Relaxed crystal structures

Sn3Ir2Te3 (R-3), relaxed in r2SCAN+rVV10:
{"group": "R-3", "cell": {"a": 13.238, "c": 16.241}, "sites": [["Sn", "18f", 0.0017, 0.1644, 0.3393], ["Sn", "18f", 0.0555, 0.7854, 0.9449], ["Ir", "6c", 0, 0, 0.2499], ["Ir", "18f", 0.0008, 0.5003, 0.7517], ["Te", "18f", 0.0163, 0.1797, 0.834], ["Te", "18f", 0.053, 0.6016, 0.1016]]}

Rh2Ge3Te3 (R-3), relaxed in r2SCAN+rVV10:
{"group": "R-3", "cell": {"a": 12.657, "c": 15.543}, "sites": [["Ge", "18f", 0.0016, 0.1661, 0.3387], ["Ge", "18f", 0.0564, 0.7844, 0.9445], ["Rh", "6c", 0, 0, 0.2571], ["Rh", "18f", 0.0015, 0.4972, 0.7459], ["Te", "18f", 0.022, 0.1839, 0.8339], ["Te", "18f", 0.052, 0.5982, 0.0983]]}

Rh2Si3Te3 (R-3), relaxed in r2SCAN+rVV10:
{"group": "R-3", "cell": {"a": 12.411, "c": 15.356}, "sites": [["Si", "18f", 0.0023, 0.1681, 0.3379], ["Si", "18f", 0.0582, 0.7837, 0.9441], ["Rh", "6c", 0, 0, 0.2621], ["Rh", "18f", 0.0019, 0.4947, 0.7418], ["Te", "18f", 0.0251, 0.186, 0.8339], ["Te", "18f", 0.0511, 0.5958, 0.0971]]}

Ge3Ir2Te3 (R-3), relaxed in r2SCAN+rVV10:
{"group": "R-3", "cell": {"a": 12.659, "c": 7.826}, "sites": [["Ge", "18f", 0.1601, -0.0002, 0.326], ["Te", "18f", 0.0706, 0.7892, 0.1387], ["Ir", "3b", 0, 0, 0.5], ["Ir", "9d", 0.5, 0, 0.5]]}

Rh2Ge3Te3 (R-3), relaxed in r2SCAN+rVV10:
{"group": "R-3", "cell": {"a": 12.619, "c": 7.837}, "sites": [["Ge", "18f", 0.1603, -0.0006, 0.3284], ["Te", "18f", 0.0704, 0.789, 0.137], ["Rh", "3b", 0, 0, 0.5], ["Rh", "9d", 0.5, 0, 0.5]]}

Sn3Ir2Te3 (R-3), relaxed in r2SCAN+rVV10:
{"group": "R-3", "cell": {"a": 13.303, "c": 8.083}, "sites": [["Sn", "18f", 0.16, 0.9967, 0.3243], ["Te", "18f", 0.0635, 0.7846, 0.1267], ["Ir", "3b", 0, 0, 0.5], ["Ir", "9d", 0.5, 0, 0.5]]}

Rh2Ge3Se3 (R-3), relaxed in r2SCAN+rVV10:
{"group": "R-3", "cell": {"a": 12.082, "c": 14.878}, "sites": [["Ge", "18f", 0.0107, 0.174, 0.3392], ["Ge", "18f", 0.0631, 0.7885, 0.9393], ["Rh", "6c", 0, 0, 0.2531], ["Rh", "18f", 0.0011, 0.4975, 0.7493], ["Se", "18f", 0.0241, 0.1866, 0.8338], ["Se", "18f", 0.0508, 0.597, 0.0966]]}
